Relaxed surfaces of ScNiSi (Pnma)

Miller indices refer to the conventional cell with roughly a = 6.4 Å, b = 4.0 Å, c = 6.9 Å. A slab's termination, or an adsorbate's site, needn't be the most stable one. Unless it was free, the lattice is the bulk crystal's, which may come from another functional.

A (010) slab with Sc8 beyond the crystal's formula (20 Ni, 28 Sc and 20 Si atoms), relaxed in r2SCAN:
68
Lattice="6.413 0 0 0 13.8186 0 0 0 28.8551" pbc="T T F"
Sc 6.219 8.063 7.87
Sc 3.012 9.208 7.872
Si 1.919 7.398 9.399
Ni 4.383 7.427 9.404
Ni 1.176 9.845 9.404
Si 5.128 9.876 9.396
Sc 3.305 4.89 9.673
Sc 6.367 5.5 9.744
Sc 3.164 11.773 9.741
Sc 0.101 12.383 9.67
Sc 0.037 1.518 11.41
Sc 3.244 1.93 11.404
Ni 5.128 3.95 11.394
Si 1.324 3.998 11.428
Sc 0.014 8.347 11.387
Sc 3.222 8.928 11.387
Ni 1.927 13.32 11.393
Si 4.531 13.269 11.431
Ni 1.97 6.328 11.464
Si 4.481 6.334 11.518
Si 1.278 10.942 11.517
Ni 5.185 10.944 11.462
Si 1.919 0.658 13.43
Si 5.115 2.792 13.435
Sc 3.16 4.83 13.413
Sc 6.376 5.48 13.376
Si 1.909 7.56 13.441
Si 5.125 9.716 13.437
Sc 3.163 11.798 13.379
Sc 6.36 12.433 13.417
Ni 4.36 0.572 13.467
Ni 1.147 2.873 13.46
Ni 4.337 7.498 13.475
Ni 1.141 9.783 13.48
Sc 0.053 1.386 15.438
Ni 5.272 4.035 15.375
Si 1.288 4.102 15.418
Ni 2.076 6.32 15.38
Si 4.504 6.258 15.414
Sc 3.253 8.988 15.442
Ni 5.266 10.946 15.395
Si 1.298 11.026 15.42
Ni 2.053 13.246 15.388
Si 4.494 13.161 15.425
Sc 3.25 2.021 15.476
Sc 0.037 8.338 15.479
Si 5.135 2.876 17.338
Si 1.932 7.484 17.337
Si 1.882 0.55 17.424
Ni 1.228 2.875 17.394
Ni 4.443 7.491 17.391
Si 5.089 9.821 17.427
Sc 6.376 12.3 17.445
Ni 4.486 0.498 17.462
Sc 3.192 4.891 17.468
Sc 6.399 5.471 17.468
Ni 1.285 9.869 17.462
Sc 3.169 11.888 17.451
Sc 3.249 2.046 19.114
Sc 0.046 8.318 19.111
Sc 6.312 1.435 19.186
Sc 3.108 8.929 19.182
Si 1.286 3.943 19.459
Ni 5.237 3.973 19.451
Ni 2.03 6.392 19.451
Si 4.494 6.42 19.456
Sc 3.401 4.61 20.983
Sc 0.194 5.756 20.985

A (010) slab with Sc4 beyond the crystal's formula (10 Ni, 14 Sc and 10 Si atoms), relaxed in r2SCAN:
34
Lattice="6.413 0 0 0 6.9093 0 0 0 26.8616" pbc="T T F"
Sc 3.363 4.625 7.847
Sc 0.157 5.739 7.847
Si 1.273 3.986 9.421
Ni 5.204 3.998 9.386
Ni 1.997 6.366 9.386
Si 4.48 6.378 9.421
Sc 6.382 1.512 9.539
Sc 3.175 1.942 9.539
Sc 3.144 4.885 11.387
Sc 6.35 5.479 11.387
Si 1.874 0.613 11.465
Ni 4.374 0.564 11.465
Si 5.08 2.842 11.465
Ni 1.167 2.891 11.465
Sc 0.023 1.395 13.431
Sc 3.229 2.06 13.431
Ni 5.252 4.04 13.431
Si 1.256 4.115 13.431
Si 4.463 6.249 13.431
Ni 2.045 6.324 13.431
Si 1.874 0.613 15.396
Ni 4.374 0.564 15.396
Si 5.08 2.842 15.396
Ni 1.167 2.891 15.396
Sc 3.144 4.885 15.474
Sc 6.35 5.479 15.474
Sc 6.382 1.512 17.323
Sc 3.175 1.942 17.323
Si 1.273 3.986 17.44
Si 4.48 6.378 17.44
Ni 5.204 3.998 17.476
Ni 1.997 6.366 17.476
Sc 3.363 4.625 19.015
Sc 0.157 5.739 19.015

A (010) slab with Sc4 beyond the crystal's formula (20 Ni, 24 Sc and 20 Si atoms), relaxed in r2SCAN:
64
Lattice="6.413 0 0 0 13.8186 0 0 0 24.868" pbc="T T F"
Si 2.242 7.454 7.377
Si 5.437 9.849 7.4
Ni 4.494 7.75 7.592
Ni 1.284 9.552 7.626
Sc 3.276 4.861 7.716
Sc 0.043 5.852 7.704
Sc 3.237 11.458 7.725
Sc 0.062 12.412 7.745
Si 1.24 4.029 9.319
Ni 5.185 4.017 9.325
Sc 0 1.459 9.421
Sc 3.198 1.953 9.422
Ni 1.978 13.247 9.355
Si 4.45 13.228 9.389
Ni 1.986 6.378 9.503
Si 4.488 6.377 9.476
Si 1.282 10.929 9.53
Ni 5.193 10.918 9.535
Sc 0.058 8.377 9.576
Sc 3.274 8.943 9.561
Ni 4.366 0.549 11.442
Si 1.906 0.625 11.405
Si 5.103 2.792 11.375
Ni 1.139 2.87 11.361
Sc 3.161 4.829 11.359
Sc 6.39 5.502 11.35
Sc 3.176 11.79 11.435
Ni 4.378 7.491 11.476
Si 1.931 7.565 11.504
Si 5.142 9.748 11.54
Ni 1.192 9.825 11.546
Sc 6.361 12.422 11.452
Ni 5.221 3.994 13.322
Si 1.271 4.071 13.328
Sc 0.052 1.397 13.416
Sc 3.237 2.029 13.433
Ni 2.035 6.328 13.392
Si 4.482 6.253 13.363
Ni 2.047 13.27 13.426
Sc 0.023 8.316 13.518
Sc 3.252 8.99 13.509
Ni 5.274 10.948 13.507
Si 1.31 11.027 13.493
Si 4.507 13.194 13.463
Ni 1.221 2.9 15.333
Si 5.131 2.89 15.338
Sc 3.139 4.876 15.307
Sc 6.355 5.441 15.292
Si 1.925 7.442 15.392
Ni 4.427 7.44 15.365
Sc 3.215 11.866 15.446
Sc 0 12.36 15.447
Si 1.963 0.591 15.479
Ni 4.435 0.571 15.513
Ni 1.228 9.802 15.543
Si 5.173 9.79 15.549
Sc 6.351 1.407 17.123
Sc 3.176 2.361 17.143
Ni 5.129 4.267 17.242
Sc 6.37 7.966 17.164
Sc 3.137 8.957 17.152
Ni 1.919 6.068 17.276
Si 0.976 3.969 17.468
Si 4.171 6.364 17.491

A (010) slab with Sc4 beyond the crystal's formula (20 Ni, 24 Sc and 20 Si atoms), relaxed in r2SCAN:
64
Lattice="6.413 0 0 0 13.8186 0 0 0 26.8616" pbc="T T F"
Sc 3.448 11.518 7.88
Sc 0.241 12.665 7.88
Si 1.122 4.072 9.362
Si 4.328 6.292 9.362
Si 1.326 10.844 9.396
Ni 5.289 10.864 9.4
Ni 2.083 13.318 9.4
Si 4.533 13.339 9.396
Sc 0.065 1.528 9.548
Sc 3.159 2.111 9.5
Sc 6.365 8.253 9.5
Sc 3.272 8.836 9.548
Ni 5.221 4.16 9.573
Ni 2.015 6.204 9.573
Ni 4.364 0.572 11.436
Si 5.088 2.834 11.435
Si 1.881 7.53 11.435
Ni 1.157 9.792 11.436
Sc 3.186 11.783 11.388
Sc 6.392 12.399 11.388
Si 1.927 0.636 11.456
Ni 1.18 2.897 11.461
Sc 3.103 4.873 11.467
Sc 6.309 5.491 11.467
Ni 4.386 7.467 11.461
Si 5.133 9.728 11.456
Sc 0.024 1.404 13.431
Sc 3.229 2.081 13.431
Ni 5.186 3.99 13.431
Si 1.235 4.098 13.431
Si 4.441 6.266 13.431
Ni 1.98 6.374 13.431
Sc 0.023 8.283 13.431
Sc 3.23 8.96 13.431
Ni 5.25 10.944 13.431
Si 1.27 11.005 13.431
Ni 2.043 13.238 13.431
Si 4.477 13.177 13.431
Si 1.927 0.636 15.405
Ni 4.364 0.572 15.426
Si 5.088 2.834 15.426
Ni 1.18 2.897 15.401
Sc 3.103 4.873 15.394
Sc 6.309 5.491 15.394
Si 1.881 7.53 15.426
Ni 4.386 7.467 15.401
Si 5.133 9.728 15.405
Ni 1.157 9.792 15.426
Sc 3.186 11.783 15.474
Sc 6.392 12.399 15.474
Sc 0.065 1.528 17.313
Ni 5.221 4.16 17.289
Ni 2.015 6.204 17.289
Sc 3.272 8.836 17.313
Sc 3.159 2.111 17.361
Sc 6.365 8.253 17.361
Si 1.122 4.072 17.499
Si 4.328 6.292 17.499
Si 1.326 10.844 17.465
Ni 5.289 10.864 17.462
Ni 2.083 13.318 17.462
Si 4.533 13.339 17.465
Sc 3.448 11.518 18.982
Sc 0.241 12.665 18.982

A (010) slab (12 Ni, 12 Sc and 12 Si atoms), relaxed in r2SCAN:
36
Lattice="6.413 0 0 0 6.9093 0 0 0 24.868" pbc="T T F"
Si 2.289 0.437 7.397
Si 5.496 3.017 7.397
Ni 4.544 0.871 7.54
Ni 1.338 2.584 7.54
Sc 3.224 4.678 7.548
Sc 0.018 5.686 7.548
Si 1.217 4.03 9.386
Si 4.423 6.334 9.386
Sc 0.06 1.406 9.494
Sc 3.266 2.049 9.494
Ni 5.176 4.065 9.479
Ni 1.969 6.299 9.479
Ni 4.404 0.56 11.429
Ni 1.197 2.894 11.429
Sc 3.163 4.858 11.417
Sc 6.37 5.506 11.417
Si 1.943 0.619 11.455
Si 5.15 2.836 11.455
Ni 5.216 4.015 13.439
Si 1.263 4.073 13.413
Ni 2.01 6.349 13.439
Si 4.47 6.291 13.413
Sc 0.043 1.403 13.451
Sc 3.25 2.051 13.451
Ni 4.444 0.61 15.389
Ni 1.237 2.844 15.389
Sc 3.147 4.86 15.374
Sc 6.353 5.504 15.374
Si 1.99 0.576 15.481
Si 5.196 2.879 15.481
Sc 6.396 1.224 17.32
Sc 3.189 2.231 17.32
Ni 5.075 4.325 17.328
Ni 1.869 6.039 17.328
Si 0.917 3.892 17.471
Si 4.124 6.472 17.471

A (010) slab with Sc6Si2 beyond the crystal's formula (18 Ni, 24 Sc and 20 Si atoms), relaxed in r2SCAN:
62
Lattice="9.4269 0 0 0.7014 9.4007 0 0 0 24.868" pbc="T T F"
Si 6.853 3.68 7.385
Si 6.611 7.631 7.402
Sc 5.825 0.962 7.625
Ni 7.853 5.704 7.574
Sc 9.228 8.437 7.734
Sc 4.199 3.853 7.774
Sc 1.128 5.398 7.796
Sc 4.362 8.324 9.283
Si 3.828 1.772 9.396
Ni 2.073 3.604 9.386
Si 3.269 5.745 9.427
Ni 1.651 7.581 9.379
Sc 1.13 1.014 9.463
Si 7.721 1 9.476
Ni 6.032 2.853 9.47
Sc 8.69 3.68 9.488
Sc 6.111 5.656 9.48
Si 8.849 6.52 9.499
Ni 7.187 8.36 9.552
Sc 5.705 0.976 11.408
Sc 3.98 3.764 11.376
Sc 1.348 5.678 11.38
Si 2.524 8.438 11.413
Sc 9.117 8.485 11.438
Ni 2.892 1.122 11.461
Ni 8.454 1.899 11.467
Si 1.177 2.857 11.45
Si 6.823 3.743 11.473
Ni 7.959 5.837 11.477
Ni 4.058 6.591 11.466
Si 6.217 7.563 11.452
Si 7.668 0.957 13.394
Si 3.887 1.843 13.418
Ni 6.037 2.802 13.401
Ni 2.172 3.579 13.407
Sc 6.075 5.616 13.43
Si 8.975 6.538 13.415
Ni 1.707 7.51 13.402
Ni 7.233 8.264 13.391
Sc 1.084 0.936 13.492
Sc 8.786 3.725 13.46
Si 3.242 5.663 13.455
Sc 4.418 8.424 13.488
Ni 8.006 5.742 15.316
Sc 5.801 1.02 15.38
Ni 8.459 1.848 15.398
Sc 3.934 3.687 15.405
Si 6.77 3.7 15.392
Si 6.343 7.581 15.369
Si 2.497 8.356 15.441
Sc 9.081 8.445 15.388
Ni 2.991 1.097 15.482
Si 1.236 2.928 15.472
Ni 4.114 6.52 15.489
Sc 1.403 5.777 15.585
Sc 0.865 0.848 17.094
Sc 5.964 5.664 17.134
Sc 4.637 8.703 17.072
Sc 8.666 3.738 17.243
Ni 7.34 8.398 17.294
Si 7.638 1.021 17.483
Si 8.581 6.47 17.466

A (010) slab with Sc2Si4 beyond the crystal's formula (22 Ni, 24 Sc and 26 Si atoms), relaxed in r2SCAN:
72
Lattice="6.9093 0 0 0 12.8261 0 0 0 24.868" pbc="T T F"
Si 2.855 1.123 7.317
Si 0.562 2.033 7.258
Si 0.572 4.455 7.414
Si 2.914 7.603 7.374
Si 0.553 10.799 7.392
Sc 4.835 3.276 7.504
Sc 5.51 6.492 7.503
Sc 4.829 9.674 7.481
Sc 5.482 12.821 7.475
Ni 2.804 5.285 7.591
Ni 0.715 8.471 7.567
Ni 2.764 11.638 7.59
Ni 3.986 1.195 9.405
Si 6.238 1.92 9.449
Sc 2.033 3.157 9.405
Si 4.089 5.152 9.445
Si 6.283 8.366 9.416
Si 4.085 11.536 9.429
Ni 6.32 4.396 9.494
Sc 1.416 6.358 9.465
Ni 4.039 7.613 9.472
Sc 2.048 9.553 9.461
Ni 6.333 10.815 9.479
Sc 1.389 12.754 9.466
Sc 5.495 0.026 11.428
Si 2.801 1.284 11.419
Ni 0.53 2.064 11.416
Sc 4.839 3.257 11.444
Si 0.653 4.486 11.446
Sc 5.513 6.463 11.439
Si 2.82 7.687 11.443
Ni 0.541 8.431 11.426
Sc 4.858 9.657 11.438
Si 0.637 10.892 11.445
Ni 2.912 11.662 11.426
Ni 2.917 5.231 11.456
Ni 3.992 1.182 13.412
Si 6.256 1.927 13.422
Sc 2.07 3.156 13.424
Si 4.109 5.129 13.449
Sc 1.415 6.387 13.439
Ni 3.997 7.577 13.442
Si 6.272 8.348 13.423
Sc 2.051 9.582 13.43
Ni 6.368 10.808 13.442
Si 4.089 11.553 13.425
Sc 1.396 12.776 13.429
Ni 6.379 4.349 13.452
Sc 5.493 0.055 15.403
Si 2.82 1.261 15.423
Ni 0.59 2.017 15.374
Si 0.671 4.493 15.419
Sc 5.52 6.485 15.402
Si 2.824 7.703 15.439
Ni 0.576 8.424 15.389
Sc 4.861 9.686 15.407
Ni 2.87 11.626 15.396
Sc 4.876 3.256 15.463
Ni 2.924 5.218 15.463
Si 0.627 10.873 15.452
Ni 4.105 1.128 17.277
Ni 4.145 7.601 17.278
Ni 6.195 10.768 17.301
Sc 2.074 3.137 17.364
Sc 1.427 6.418 17.393
Sc 2.08 9.565 17.387
Sc 1.399 12.748 17.365
Si 6.337 1.958 17.454
Si 6.357 8.44 17.476
Si 3.995 11.636 17.494
Si 6.347 4.38 17.61
Si 4.055 5.29 17.551

A (010) slab with Sc4Si8 beyond the crystal's formula (20 Ni, 24 Sc and 28 Si atoms), relaxed in r2SCAN:
72
Lattice="6.413 0 0 0 13.8186 0 0 0 24.868" pbc="T T F"
Si 1.157 9.763 7.25
Si 4.359 0.608 7.269
Si 5.258 2.888 7.324
Si 2.051 7.477 7.315
Si 1.919 0.633 7.43
Sc 6.377 5.523 7.448
Si 5.127 9.731 7.407
Sc 3.168 4.838 7.45
Sc 3.154 11.842 7.469
Sc 6.359 12.34 7.472
Ni 4.349 7.49 7.636
Ni 1.139 2.871 7.652
Sc 3.257 2.067 9.437
Ni 5.325 3.967 9.444
Si 1.327 4.183 9.443
Si 4.534 6.184 9.432
Ni 2.115 6.396 9.432
Sc 0.055 8.303 9.42
Sc 0.061 1.405 9.482
Sc 3.279 8.952 9.467
Si 1.279 10.981 9.454
Ni 5.196 10.96 9.455
Ni 1.986 13.22 9.471
Si 4.476 13.195 9.463
Ni 4.349 0.538 11.448
Si 1.926 0.651 11.43
Si 5.119 2.808 11.445
Ni 1.168 2.944 11.416
Ni 4.403 7.431 11.397
Si 1.925 7.547 11.433
Si 5.148 9.719 11.419
Ni 1.173 9.812 11.426
Sc 6.372 12.409 11.449
Sc 3.161 4.873 11.471
Sc 6.37 5.513 11.467
Sc 3.17 11.748 11.451
Sc 0.041 1.41 13.419
Sc 3.243 2.071 13.417
Ni 5.24 4.007 13.442
Si 1.265 4.1 13.449
Si 4.488 6.271 13.435
Sc 0.043 8.306 13.401
Sc 3.252 8.946 13.397
Si 1.294 11.011 13.423
Si 4.487 13.168 13.438
Ni 2.064 13.28 13.42
Ni 2.01 6.388 13.471
Ni 5.245 10.874 13.452
Si 1.937 0.623 15.405
Ni 4.427 0.599 15.397
Si 5.134 2.837 15.414
Ni 1.217 2.858 15.413
Sc 3.134 4.866 15.401
Sc 6.358 5.516 15.448
Ni 4.298 7.423 15.436
Si 1.879 7.635 15.436
Si 5.086 9.635 15.425
Ni 1.088 9.851 15.424
Sc 3.156 11.752 15.431
Sc 6.352 12.414 15.386
Ni 2.064 6.329 17.232
Ni 5.274 10.947 17.216
Sc 0.054 1.479 17.396
Sc 3.259 1.977 17.399
Sc 0.036 8.296 17.42
Sc 3.245 8.981 17.418
Si 4.494 13.186 17.438
Si 1.286 4.088 17.46
Si 1.155 10.931 17.544
Si 5.256 4.056 17.618
Si 4.362 6.341 17.553
Si 2.054 13.211 17.599

A (010) slab with Sc6Si12 beyond the crystal's formula (18 Ni, 24 Sc and 30 Si atoms), relaxed in r2SCAN:
72
Lattice="6.9093 0 0 0 12.8261 0 0 0 24.868" pbc="T T F"
Si 2.871 1.186 7.336
Si 0.592 2.014 7.266
Si 2.848 5.141 7.259
Si 0.561 8.356 7.253
Si 0.534 4.462 7.372
Si 2.859 7.587 7.364
Si 0.613 10.818 7.412
Sc 4.886 3.183 7.469
Sc 5.437 6.432 7.462
Sc 4.875 9.674 7.509
Sc 5.487 12.79 7.514
Ni 2.831 11.677 7.621
Ni 3.993 1.155 9.427
Sc 2.032 3.142 9.44
Ni 6.323 4.381 9.449
Ni 4.01 7.615 9.423
Si 6.257 8.313 9.448
Sc 2.029 9.566 9.439
Si 6.25 1.885 9.46
Si 4.094 5.111 9.456
Sc 1.4 6.356 9.456
Ni 6.34 10.787 9.499
Si 4.1 11.509 9.472
Sc 1.41 12.742 9.495
Si 2.822 1.287 11.442
Ni 0.541 2.033 11.426
Si 0.636 4.485 11.433
Ni 2.895 5.232 11.412
Si 2.813 7.685 11.42
Ni 0.549 8.445 11.399
Ni 2.912 11.643 11.449
Sc 5.503 0.032 11.452
Sc 4.856 3.245 11.451
Sc 5.493 6.455 11.451
Sc 4.851 9.664 11.457
Si 0.638 10.887 11.463
Si 6.273 1.928 13.435
Sc 2.054 3.168 13.417
Ni 6.368 4.38 13.442
Si 4.087 5.126 13.426
Sc 1.406 6.382 13.416
Ni 3.997 7.596 13.419
Si 6.272 8.352 13.405
Sc 2.058 9.575 13.411
Si 4.096 11.554 13.448
Sc 1.416 12.784 13.417
Ni 4.014 1.181 13.456
Ni 6.36 10.794 13.469
Sc 5.509 0.057 15.411
Si 2.815 1.302 15.412
Ni 0.586 2.032 15.419
Sc 4.877 3.271 15.428
Si 0.659 4.528 15.408
Ni 2.916 5.258 15.441
Sc 5.499 6.498 15.373
Si 2.809 7.73 15.396
Ni 0.569 8.453 15.369
Sc 4.88 9.673 15.429
Si 0.652 10.926 15.42
Ni 2.899 11.624 15.445
Ni 4.079 7.562 17.247
Sc 2.024 3.23 17.399
Sc 1.422 6.45 17.354
Sc 2.034 9.565 17.359
Sc 1.472 12.808 17.406
Si 6.375 1.951 17.496
Si 4.038 5.227 17.532
Si 6.296 8.421 17.456
Si 4.051 11.652 17.504
Si 4.061 1.272 17.609
Si 6.317 4.399 17.602
Si 6.349 10.883 17.615

A (010) slab with Sc4Si8 beyond the crystal's formula (8 Ni, 12 Sc and 16 Si atoms), relaxed in r2SCAN:
36
Lattice="6.413 0 0 0 6.9093 0 0 0 24.868" pbc="T T F"
Si 4.492 0.587 7.279
Si 1.285 2.868 7.279
Si 2.008 0.571 7.374
Si 5.214 2.884 7.374
Sc 3.227 4.902 7.499
Sc 0.02 5.462 7.499
Ni 5.215 4.014 9.447
Ni 2.009 6.35 9.447
Sc 0.058 1.417 9.466
Sc 3.265 2.038 9.466
Si 1.317 4.092 9.469
Si 4.523 6.271 9.469
Si 1.929 0.632 11.445
Ni 4.384 0.562 11.429
Si 5.136 2.823 11.445
Ni 1.178 2.893 11.429
Sc 3.165 4.862 11.444
Sc 6.371 5.502 11.444
Sc 0.042 1.408 13.424
Sc 3.248 2.047 13.424
Ni 5.235 4.016 13.438
Si 1.277 4.087 13.423
Ni 2.029 6.348 13.438
Si 4.484 6.277 13.423
Si 1.89 0.638 15.399
Ni 4.404 0.559 15.421
Si 5.096 2.817 15.399
Ni 1.198 2.895 15.421
Sc 3.148 4.872 15.402
Sc 6.355 5.492 15.402
Sc 6.393 1.447 17.369
Sc 3.186 2.008 17.369
Si 1.199 4.026 17.494
Si 4.405 6.338 17.494
Si 5.128 4.041 17.589
Si 1.921 6.323 17.589

A (010) slab with Ni4Si2 beyond the crystal's formula (26 Ni, 22 Sc and 24 Si atoms), relaxed in r2SCAN:
72
Lattice="6.9093 0 0 0 12.8261 0 0 0 24.868" pbc="T T F"
Si 0.597 4.244 7.349
Si 2.821 7.696 7.347
Si 0.28 11.234 7.427
Sc 4.898 3.021 7.511
Ni 2.704 5.34 7.543
Sc 5.513 6.424 7.506
Sc 4.757 9.778 7.482
Si 3.129 0.796 7.561
Ni 0.779 1.891 7.579
Ni 0.718 8.942 7.557
Ni 2.537 11.417 7.592
Ni 5.678 0.034 8.171
Sc 2.06 3.107 9.426
Ni 6.332 4.426 9.4
Si 4.06 5.099 9.355
Sc 1.391 6.373 9.392
Ni 4.01 7.603 9.409
Si 6.259 8.385 9.356
Si 4.07 11.681 9.356
Si 6.337 1.917 9.455
Sc 2.067 9.61 9.497
Ni 4.044 1.273 9.603
Ni 6.304 10.753 9.553
Sc 1.354 12.79 9.553
Sc 5.496 6.459 11.35
Sc 4.885 3.259 11.41
Si 0.63 4.467 11.394
Ni 2.896 5.225 11.374
Si 2.806 7.678 11.402
Ni 0.526 8.437 11.391
Sc 4.826 9.667 11.435
Ni 2.943 11.669 11.444
Sc 5.523 0.04 11.48
Si 2.831 1.285 11.519
Ni 0.565 2.001 11.469
Si 0.655 10.903 11.501
Si 4.078 5.128 13.349
Ni 6.345 4.412 13.399
Sc 1.387 6.373 13.388
Ni 3.966 7.57 13.424
Si 6.254 8.336 13.367
Sc 2.084 9.572 13.433
Ni 4.014 1.188 13.494
Si 6.28 1.946 13.474
Sc 2.024 3.154 13.458
Ni 6.383 10.803 13.477
Si 4.103 11.562 13.466
Sc 1.413 12.78 13.518
Ni 2.866 5.14 15.265
Sc 5.555 6.449 15.315
Ni 0.606 8.486 15.315
Sc 4.849 3.306 15.442
Si 0.572 4.496 15.413
Sc 4.843 9.629 15.371
Sc 5.519 0.04 15.476
Si 2.85 1.314 15.513
Ni 0.578 1.987 15.468
Si 2.84 7.558 15.512
Si 0.65 10.854 15.512
Ni 2.899 11.636 15.459
Ni 1.231 6.379 16.697
Ni 4.206 1.073 17.325
Ni 6.13 4.522 17.289
Si 3.78 5.617 17.307
Ni 4.372 7.822 17.276
Ni 6.191 10.297 17.311
Sc 2.011 3.392 17.357
Si 6.63 8.005 17.441
Sc 2.152 9.461 17.386
Sc 1.397 12.815 17.362
Si 6.312 2.169 17.519
Si 4.088 11.543 17.521

A (010) slab with Ni4Sc10 beyond the crystal's formula (22 Ni, 28 Sc and 18 Si atoms), relaxed in r2SCAN:
68
Lattice="9.4269 0 0 0.7014 9.4007 0 0 0 26.8616" pbc="T T F"
Sc 1.282 5.49 7.814
Sc 5.615 0.705 7.927
Sc 9.335 8.49 7.852
Sc 4.071 3.522 8.016
Si 7.752 1.043 9.43
Sc 1.193 1.054 9.444
Ni 3.807 1.602 9.371
Ni 1.957 3.695 9.407
Si 3.33 5.739 9.426
Si 8.805 6.462 9.424
Ni 1.626 7.567 9.396
Ni 7.164 8.281 9.411
Ni 6.103 2.857 9.452
Sc 8.67 3.685 9.532
Sc 6.105 5.684 9.515
Sc 4.257 8.378 9.533
Sc 5.664 0.985 11.338
Sc 3.953 3.7 11.34
Si 1.151 2.867 11.45
Sc 1.322 5.7 11.4
Sc 9.022 8.474 11.391
Ni 2.835 1.11 11.544
Ni 8.418 1.875 11.463
Si 6.794 3.738 11.476
Ni 7.937 5.826 11.466
Ni 4.053 6.546 11.479
Si 6.2 7.567 11.459
Si 2.404 8.422 11.462
Sc 0.949 0.906 13.431
Si 7.545 0.98 13.431
Si 3.892 1.863 13.431
Ni 5.992 2.836 13.431
Ni 2.142 3.516 13.431
Sc 8.757 3.73 13.431
Si 3.227 5.615 13.431
Sc 6.062 5.616 13.431
Si 8.897 6.575 13.431
Ni 1.635 7.48 13.431
Ni 7.19 8.279 13.431
Sc 4.376 8.422 13.431
Ni 2.835 1.11 15.317
Ni 8.418 1.875 15.398
Si 1.151 2.867 15.412
Si 6.794 3.738 15.385
Ni 7.937 5.826 15.396
Ni 4.053 6.546 15.382
Si 6.2 7.567 15.402
Si 2.404 8.422 15.4
Sc 5.664 0.985 15.523
Sc 3.953 3.7 15.521
Sc 1.322 5.7 15.462
Sc 9.022 8.474 15.471
Sc 8.67 3.685 17.33
Sc 6.105 5.684 17.346
Sc 4.257 8.378 17.329
Si 7.752 1.043 17.432
Sc 1.193 1.054 17.418
Ni 6.103 2.857 17.409
Si 3.33 5.739 17.435
Si 8.805 6.462 17.438
Ni 3.807 1.602 17.491
Ni 1.957 3.695 17.454
Ni 1.626 7.567 17.465
Ni 7.164 8.281 17.45
Sc 4.071 3.522 18.845
Sc 5.615 0.705 18.935
Sc 1.282 5.49 19.047
Sc 9.335 8.49 19.01
